Relaxed surfaces of TaIr3Ti4 (Im-3m)

Miller indices refer to the conventional cell with roughly a = 6.2 Å. A slab's termination, or an adsorbate's site, needn't be the most stable one. Unless it was free, the lattice is the bulk crystal's, which may come from another functional.

A (110) slab (9 Ir, 3 Ta and 12 Ti atoms), relaxed in r2SCAN with the first 8 atoms held:
24
Lattice="5.4028 0 0 -1.8009 5.0938 0 0 0 25.9285" pbc="T T F"
Ti 0.9 1.273 11.861
Ir 3.602 1.273 11.861
Ir 0 3.82 11.861
Ti 2.701 3.82 11.861
Ta 0 0 14.067
Ti 2.701 0 14.067
Ti -0.9 2.547 14.067
Ir 1.801 2.547 14.067
Ti 0.909 1.286 7.384
Ti 2.692 3.808 7.384
Ir 3.575 1.293 7.612
Ir 0.027 3.801 7.612
Ti 2.701 0 9.62
Ti -0.9 2.547 9.62
Ir 0 0 9.656
Ta 1.801 2.547 9.682
Ti 0.898 1.27 16.285
Ir 3.565 1.3 16.285
Ir 0.037 3.794 16.285
Ti 2.704 3.824 16.285
Ir 0 0 18.281
Ti 2.701 0 18.496
Ti -0.9 2.547 18.496
Ta 1.801 2.547 18.553

A (211) slab (15 Ir, 5 Ta and 20 Ti atoms), relaxed in r2SCAN with the first 16 atoms held:
40
Lattice="5.4028 0 0 0 8.8228 0 0 0 26.3611" pbc="T T F"
Ir 0 0 11.27
Ti 2.701 0 11.27
Ta 0 4.411 11.27
Ti 2.701 4.411 11.27
Ti 0.9 2.206 12.544
Ir 3.602 2.206 12.544
Ti 0.9 6.617 12.544
Ir 3.602 6.617 12.544
Ta 1.801 0 13.817
Ti 4.502 0 13.817
Ir 1.801 4.411 13.817
Ti 4.502 4.411 13.817
Ir 0 2.206 15.091
Ti 2.701 2.206 15.091
Ir 0 6.617 15.091
Ti 2.701 6.617 15.091
Ti 2.565 2.335 7.495
Ti 2.565 6.487 7.495
Ir 5.26 2.198 7.722
Ir 5.26 6.625 7.722
Ti 0.969 0 8.6
Ta 3.632 0 8.553
Ti 0.739 4.411 8.661
Ir 3.413 4.411 8.77
Ir 1.846 2.173 10.002
Ti 4.505 2.194 9.991
Ti 4.505 6.628 9.991
Ir 1.846 6.65 10.002
Ta 3.593 4.411 16.344
Ti 0.946 0 16.365
Ir 3.688 0 16.358
Ti 0.913 4.411 16.386
Ir 1.913 2.184 17.632
Ir 1.913 6.639 17.632
Ti 4.555 2.245 17.707
Ti 4.555 6.577 17.707
Ir 5.362 4.411 18.664
Ta 0.191 0 18.85
Ti 2.954 0 18.792
Ti 2.709 4.411 18.819

A (321) slab (21 Ir, 7 Ta and 28 Ti atoms), relaxed in r2SCAN with the first 24 atoms held:
56
Lattice="5.4028 0 0 -1.8009 13.477 0 0 0 25.7378" pbc="T T F"
Ti 0.9 3.369 10.785
Ir 3.602 3.369 10.785
Ir 0 10.108 10.785
Ti 2.701 10.108 10.785
Ir 1.801 0.963 11.618
Ti 4.502 0.963 11.618
Ti 0.9 7.701 11.618
Ta 3.602 7.701 11.618
Ir 1.801 5.295 12.452
Ti 4.502 5.295 12.452
Ti 0.9 12.033 12.452
Ir 3.602 12.033 12.452
Ta 0 2.888 13.286
Ti 2.701 2.888 13.286
Ti -0.9 9.626 13.286
Ir 1.801 9.626 13.286
Ti 0.9 0.481 14.119
Ir 3.602 0.481 14.119
Ir 0 7.22 14.119
Ti 2.701 7.22 14.119
Ti 0.9 4.813 14.953
Ir 3.602 4.813 14.953
Ta 0 11.552 14.953
Ti 2.701 11.552 14.953
Ti 2.685 13.01 7.545
Ti 0.802 6.301 7.554
Ir 3.513 6.127 7.739
Ir 0.081 12.915 7.729
Ta 1.715 3.801 8.195
Ti 0.883 10.553 8.234
Ti 4.469 3.832 8.285
Ir 3.48 10.674 8.443
Ti 2.692 1.444 9.033
Ti -1.029 8.245 8.989
Ir -0.062 1.464 9.135
Ir 1.676 8.164 9.174
Ti -0.908 12.521 9.945
Ir 0.046 5.754 9.957
Ti 2.698 5.779 9.954
Ta 1.792 12.524 10.003
Ir 1.903 2.386 15.773
Ti 4.546 2.393 15.771
Ti 0.909 9.149 15.785
Ir 3.592 9.103 15.769
Ir 0.088 0.024 16.603
Ti 0.965 13.418 16.698
Ta 1.758 6.714 16.752
Ti 4.455 6.697 16.776
Ir 0.007 4.244 17.253
Ir 1.875 11.049 17.274
Ti 2.739 4.331 17.509
Ti -0.846 11.182 17.505
Ir 0.056 8.753 17.975
Ti 1.089 1.922 18.148
Ta 3.701 1.954 18.215
Ti 2.802 8.806 18.236

A (111) slab (18 Ir, 6 Ta and 24 Ti atoms), relaxed in r2SCAN with the first 16 atoms held:
48
Lattice="8.8228 0 0 4.4114 7.6408 0 0 0 24.8052" pbc="T T F"
Ti 2.206 1.273 11.052
Ti 6.617 1.273 11.052
Ti 4.411 5.094 11.052
Ti 8.823 5.094 11.052
Ta 4.411 2.547 11.952
Ir 8.823 2.547 11.952
Ir 6.617 6.367 11.952
Ir 11.028 6.367 11.952
Ti 0 0 12.853
Ti 4.411 0 12.853
Ti 2.206 3.82 12.853
Ti 6.617 3.82 12.853
Ir 2.206 1.273 13.753
Ir 6.617 1.273 13.753
Ir 4.411 5.094 13.753
Ta 8.823 5.094 13.753
Ti 0 0 7.615
Ti 4.411 0.105 7.612
Ti 2.297 3.768 7.612
Ti 6.526 3.768 7.612
Ta 8.823 5.094 8.27
Ir 2.215 1.279 8.492
Ir 6.607 1.279 8.492
Ir 4.411 5.083 8.492
Ti 8.823 2.559 9.15
Ti 6.627 6.361 9.15
Ti 11.018 6.361 9.15
Ti 4.411 2.547 9.191
Ta 0 0 10.162
Ir 6.649 3.839 10.162
Ir 10.997 3.839 10.162
Ir 8.823 7.604 10.162
Ti 4.411 2.547 14.62
Ti 8.823 2.548 14.629
Ti 6.618 6.367 14.629
Ti 11.027 6.367 14.629
Ir 4.411 0.045 15.52
Ir 2.245 3.798 15.52
Ir 6.578 3.798 15.52
Ta 0 0 15.973
Ti 8.823 5.094 16.358
Ti 2.328 1.344 16.484
Ti 6.495 1.344 16.484
Ti 4.411 4.953 16.484
Ir 8.823 2.386 16.974
Ir 6.478 6.448 16.974
Ir 11.167 6.448 16.974
Ta 4.411 2.547 17.386
